Relaxed structures: GaAs/In0.75Ga0.25As on In0.375Ga0.625As(110)

Each layer is strained to the substrate's lattice, and an alloy is one quasirandom cell.

Bulk GaAs, strained in its (110) plane (GaAs), relaxed in r2SCAN+rVV10:
{"group": "Imm2", "cell": {"a": 3.943, "b": 4.111, "c": 5.814}, "sites": [["As", "2b", 0, 0.5, 0.4976], ["Ga", "2a", 0, 0, 0.2524]]}

Bulk In0.75Ga0.25As, strained in its (110) plane (16 As, 4 Ga and 12 In atoms), relaxed in r2SCAN+rVV10:
32
Lattice="8.2222 0 0 0 11.628 0 0 0 8.6304" pbc="T T T"
As 2.06 9.996 0.966
As 2.067 4.306 1.081
As 6.157 4.336 1.079
In 0.018 5.875 1.058
In 4.095 5.875 1.059
As 6.165 10.089 1.083
In 0.027 11.613 1.059
In 4.087 11.623 1.063
As 0.008 1.425 3.239
In 2.078 2.955 3.297
In 6.139 2.956 3.301
As 0.003 7.187 3.343
As 4.108 7.156 3.337
In 2.073 8.733 3.283
In 6.149 8.723 3.296
As 4.096 1.333 3.352
In 0.024 0.01 5.412
As 2.054 4.509 5.394
As 6.167 4.536 5.411
Ga 0.016 5.871 5.407
Ga 4.095 5.862 5.409
As 6.074 10.243 5.396
Ga 4.088 11.619 5.417
As 2.148 10.15 5.493
As 4.112 1.366 7.442
As 4.023 7.241 7.446
As 0.091 7.271 7.436
As 8.22 1.458 7.549
In 2.08 2.964 7.495
In 6.141 2.97 7.501
Ga 2.075 8.7 7.486
In 6.152 8.724 7.497

A superlattice of the two layers (64 As, 40 Ga and 24 In atoms), relaxed in r2SCAN:
128
Lattice="8.2222 0 0 0 11.628 0 0 0 33.0338" pbc="T T T"
Ga 0.018 5.86 0.948
As 2.057 10.164 0.906
Ga 4.095 11.607 0.931
As 2.062 4.46 1.049
As 6.164 4.49 1.017
Ga 4.097 5.857 0.978
As 6.168 10.251 1.025
Ga 0.018 11.609 0.981
As 0.008 1.504 2.925
As 4.104 1.506 2.886
Ga 6.169 2.932 2.926
As 0 7.342 2.919
As 4.113 7.349 2.932
Ga 2.056 8.753 2.924
Ga 2.055 2.929 2.962
Ga 6.168 8.758 2.965
Ga 0 0.037 4.906
Ga 4.112 0.038 4.88
As 2.057 4.418 4.92
As 6.166 4.409 4.904
Ga 4.113 5.842 4.891
Ga 8.221 5.841 4.885
As 2.055 10.242 4.892
As 6.168 10.242 4.924
As 0.001 1.518 6.875
As 4.11 1.514 6.863
Ga 2.057 2.941 6.888
Ga 6.166 2.939 6.882
As -0.001 7.326 6.861
As 4.112 7.326 6.864
Ga 2.057 8.754 6.867
Ga 6.166 8.753 6.884
Ga 0 0.033 8.84
Ga 4.111 0.033 8.838
Ga 0 5.849 8.839
Ga 4.111 5.849 8.839
As 2.055 10.233 8.847
As 2.056 4.424 8.856
As 6.166 4.423 8.853
As 6.167 10.235 8.856
As 0 1.517 10.809
As 4.111 1.515 10.816
Ga 2.056 2.942 10.827
Ga 6.166 2.943 10.828
As -0.001 7.328 10.816
As 4.111 7.329 10.813
Ga 2.056 8.754 10.828
Ga 6.166 8.754 10.828
Ga 0 0.03 12.772
Ga 4.111 0.028 12.788
As 2.056 4.431 12.797
As 6.166 4.431 12.802
Ga 0 5.846 12.79
Ga 4.11 5.847 12.784
As 2.054 10.243 12.803
As 6.168 10.245 12.795
As 0 1.534 14.705
As 4.11 1.529 14.736
Ga 2.055 2.913 14.734
Ga 6.166 2.913 14.742
As 4.111 7.362 14.719
As 8.22 7.35 14.738
Ga 6.168 8.739 14.74
Ga 2.053 8.74 14.758
As 2.06 4.231 16.781
As 6.159 4.217 16.805
In 4.113 5.805 16.833
As 2.057 10.039 16.837
As 6.163 10.042 16.802
In 8.221 11.625 16.833
In 4.11 0.005 16.889
In 8.218 5.803 16.875
As 0.002 1.391 19.041
In 2.076 2.926 19.047
In 6.144 8.675 19.038
In 6.138 2.921 19.09
As -0.001 7.132 19.146
As 4.108 7.087 19.117
In 2.075 8.681 19.092
As 4.098 1.304 19.185
As 2.052 4.461 21.169
As 6.166 4.496 21.203
Ga 0.014 5.832 21.216
Ga 4.093 5.821 21.209
As 6.074 10.182 21.161
In 0.023 11.586 21.204
Ga 4.092 11.569 21.229
As 2.15 10.097 21.299
As 0.091 7.223 23.247
As 4.113 1.317 23.25
As 8.219 1.405 23.345
In 2.079 2.914 23.275
In 6.142 2.923 23.291
As 4.022 7.193 23.251
Ga 2.074 8.653 23.292
In 6.152 8.679 23.281
As 2.061 9.951 25.398
As 2.068 4.253 25.5
As 6.157 4.284 25.503
In 0.018 5.821 25.496
In 4.096 5.826 25.496
As 6.166 10.039 25.502
In 0.027 11.565 25.495
In 4.088 11.576 25.501
As 0.009 1.371 27.685
In 2.076 2.909 27.722
In 6.14 2.904 27.724
In 2.074 8.684 27.708
In 6.15 8.673 27.719
As 4.094 1.284 27.789
As 0.005 7.136 27.782
As 4.108 7.104 27.782
As 2.054 4.451 29.829
As 6.17 4.48 29.834
As 6.074 10.184 29.827
Ga 0.019 5.829 29.853
Ga 4.095 5.818 29.865
As 2.148 10.094 29.918
In 0.023 11.594 29.87
Ga 4.09 11.574 29.858
As 4.112 1.309 31.9
In 6.144 2.938 31.944
As 0.092 7.207 31.907
As 4.024 7.174 31.935
Ga 2.076 8.675 31.937
As 0 1.396 32.036
In 2.079 2.935 31.958
In 6.153 8.689 31.953
